Relaxed crystal structures

Li2BaGeSe4 (I-42m), relaxed in r2SCAN:
{"group": "I-42m", "cell": {"a": 7.008, "c": 8.427}, "sites": [["Li", "4d", 0, 0.5, 0.25], ["Ba", "2a", 0, 0, 0], ["Ge", "2b", 0, 0, 0.5], ["Se", "8i", 0.1943, 0.1943, 0.3381]]}

Li2PbGeO4 (I-42m), relaxed in r2SCAN:
{"group": "I-42m", "cell": {"a": 5.252, "c": 7.009}, "sites": [["Li", "4d", 0, 0.5, 0.25], ["Pb", "2a", 0, 0, 0], ["Ge", "2b", 0, 0, 0.5], ["O", "8i", 0.192, 0.192, 0.3511]]}

Li2BaGeTe4 (I-42m), relaxed in r2SCAN:
{"group": "I-42m", "cell": {"a": 7.614, "c": 8.962}, "sites": [["Li", "4d", 0, 0.5, 0.25], ["Ba", "2a", 0, 0, 0], ["Ge", "2b", 0, 0, 0.5], ["Te", "8i", 0.1968, 0.1968, 0.3342]]}

BaAg2GeS4 (I222), no spin, relaxed in r2SCAN:
{"group": "I222", "cell": {"a": 7.036, "b": 6.746, "c": 8.057}, "sites": [["Ag", "4j", 0, 0.5, 0.3063], ["Ba", "2a", 0, 0, 0], ["Ge", "2c", 0, 0, 0.5], ["S", "8k", 0.1851, 0.1895, 0.3423]]}

Li2SrGeO4 (I-42m), relaxed in r2SCAN:
{"group": "I-42m", "cell": {"a": 5.266, "c": 6.758}, "sites": [["Li", "4d", 0, 0.5, 0.25], ["Sr", "2a", 0, 0, 0], ["Ge", "2b", 0, 0, 0.5], ["O", "8i", 0.1932, 0.1932, 0.3486]]}
